Relaxed crystal structures

LaAgZnAs2 (P3m1), relaxed in HSE06:
{"group": "P3m1", "cell": {"a": 4.343, "c": 7.01}, "sites": [["La", "1a", 0, 0, 0], ["Ag", "1b", "1/3", "2/3", 0.3502], ["Zn", "1c", "2/3", "1/3", 0.6081], ["As", "1b", "1/3", "2/3", 0.7363], ["As", "1c", "2/3", "1/3", 0.237]]}

ZrRhSb (F-43m), relaxed in HSE06:
{"group": "F-43m", "cell": {"a": 6.266}, "sites": [["Zr", "4a", 0, 0, 0], ["Rh", "4c", 0.25, 0.25, 0.25], ["Sb", "4b", 0.5, 0.5, 0.5]]}

KTbTe4 (P4/nbm), relaxed in HSE06:
{"group": "P4/nbm", "origin": 2, "cell": {"a": 6.841, "c": 8.808}, "sites": [["K", "2a", 0.25, 0.25, 0], ["Tb", "2b", 0.25, 0.25, 0.5], ["Te", "8m", 0.1063, 0.8937, 0.2922]]}

Sn5Te6 (R-3m), relaxed in HSE06:
{"group": "R-3m", "cell": {"a": 4.358, "c": 64.91}, "sites": [["Sn", "3a", 0, 0, 0], ["Sn", "6c", 0, 0, 0.275], ["Sn", "6c", 0, 0, 0.4515], ["Te", "6c", 0, 0, 0.0843], ["Te", "6c", 0, 0, 0.1911], ["Te", "6c", 0, 0, 0.3613]]}

Sn5Te6 (C2/m), relaxed in HSE06:
{"group": "C2/m", "cell": {"a": 7.558, "b": 13.141, "c": 7.654, "beta": 109.34}, "sites": [["Sn", "4g", 0, 0.3396, 0], ["Sn", "2d", 0, 0.5, 0.5], ["Sn", "4h", 0, 0.1745, 0.5], ["Te", "4i", 0.251, 0, 0.7496], ["Te", "8j", 0.251, 0.3334, 0.7512]]}
